Relaxed crystal structures

NaPb3 (Pm-3m), relaxed in r2SCAN:
{"group": "Pm-3m", "cell": {"a": 4.894}, "sites": [["Na", "1a", 0, 0, 0], ["Pb", "3c", 0, 0.5, 0.5]]}

LaPb3 (Pm-3m), relaxed in r2SCAN:
{"group": "Pm-3m", "cell": {"a": 4.948}, "sites": [["La", "1a", 0, 0, 0], ["Pb", "3c", 0, 0.5, 0.5]]}

LuPb3 (Pm-3m), relaxed in r2SCAN:
{"group": "Pm-3m", "cell": {"a": 4.826}, "sites": [["Lu", "1a", 0, 0, 0], ["Pb", "3c", 0, 0.5, 0.5]]}

GdPb3 (Pm-3m), relaxed in r2SCAN:
{"group": "Pm-3m", "cell": {"a": 4.866}, "sites": [["Gd", "1a", 0, 0, 0], ["Pb", "3c", 0, 0.5, 0.5]]}

LuPb3 (Pmma), relaxed in r2SCAN:
{"group": "Pmma", "cell": {"a": 4.455, "b": 4.605, "c": 11.319}, "sites": [["Lu", "2e", 0.25, 0, 0.1238], ["Pb", "2f", 0.25, 0.5, 0.8909], ["Pb", "2f", 0.25, 0.5, 0.3354], ["Pb", "2e", 0.25, 0, 0.6194]]}

NiPb3 (Cmce), relaxed in r2SCAN:
{"group": "Cmce", "cell": {"a": 18.063, "b": 6.541, "c": 6.64}, "sites": [["Ni", "8d", 0.0762, 0, 0], ["Pb", "8f", 0, 0.1666, 0.3321], ["Pb", "16g", 0.1638, 0.311, 0.1761]]}

LuPb3 (I4/mmm), relaxed in r2SCAN:
{"group": "I4/mmm", "cell": {"a": 4.562, "c": 10.893}, "sites": [["Lu", "2a", 0, 0, 0], ["Pb", "2b", 0, 0, 0.5], ["Pb", "4d", 0, 0.5, 0.25]]}

LuPb3 (I4/mmm), relaxed in r2SCAN:
{"group": "I4/mmm", "cell": {"a": 4.7, "c": 20.445}, "sites": [["Lu", "4e", 0, 0, 0.118], ["Pb", "4c", 0, 0.5, 0], ["Pb", "4d", 0, 0.5, 0.25], ["Pb", "4e", 0, 0, 0.3758]]}

LuPb3 (I4/mmm), relaxed in r2SCAN:
{"group": "I4/mmm", "cell": {"a": 4.702, "c": 30.623}, "sites": [["Lu", "2a", 0, 0, 0], ["Lu", "4e", 0, 0, 0.1632], ["Pb", "2b", 0, 0, 0.5], ["Pb", "4e", 0, 0, 0.3347], ["Pb", "8g", 0, 0.5, 0.0824], ["Pb", "4d", 0, 0.5, 0.25]]}

LuPb2 (Cmcm), no spin, relaxed in r2SCAN:
{"group": "Cmcm", "cell": {"a": 4.487, "b": 16.425, "c": 4.468}, "sites": [["Lu", "4c", 0, 0.0945, 0.25], ["Pb", "4c", 0, 0.4313, 0.25], ["Pb", "4c", 0, 0.748, 0.25]]}

LuPb3 (Pmmn), relaxed in r2SCAN:
{"group": "Pmmn", "origin": 1, "cell": {"a": 6.495, "b": 5.829, "c": 5.988}, "sites": [["Lu", "2a", 0, 0, 0.6369], ["Pb", "2b", 0, 0.5, 0.3827], ["Pb", "4f", 0.251, 0, 0.1399]]}

PdPb3 (Cmce), relaxed in r2SCAN:
{"group": "Cmce", "cell": {"a": 18.218, "b": 6.744, "c": 6.805}, "sites": [["Pd", "8d", 0.083, 0, 0], ["Pb", "8f", 0, 0.1629, 0.334], ["Pb", "16g", 0.1663, 0.3241, 0.1711]]}
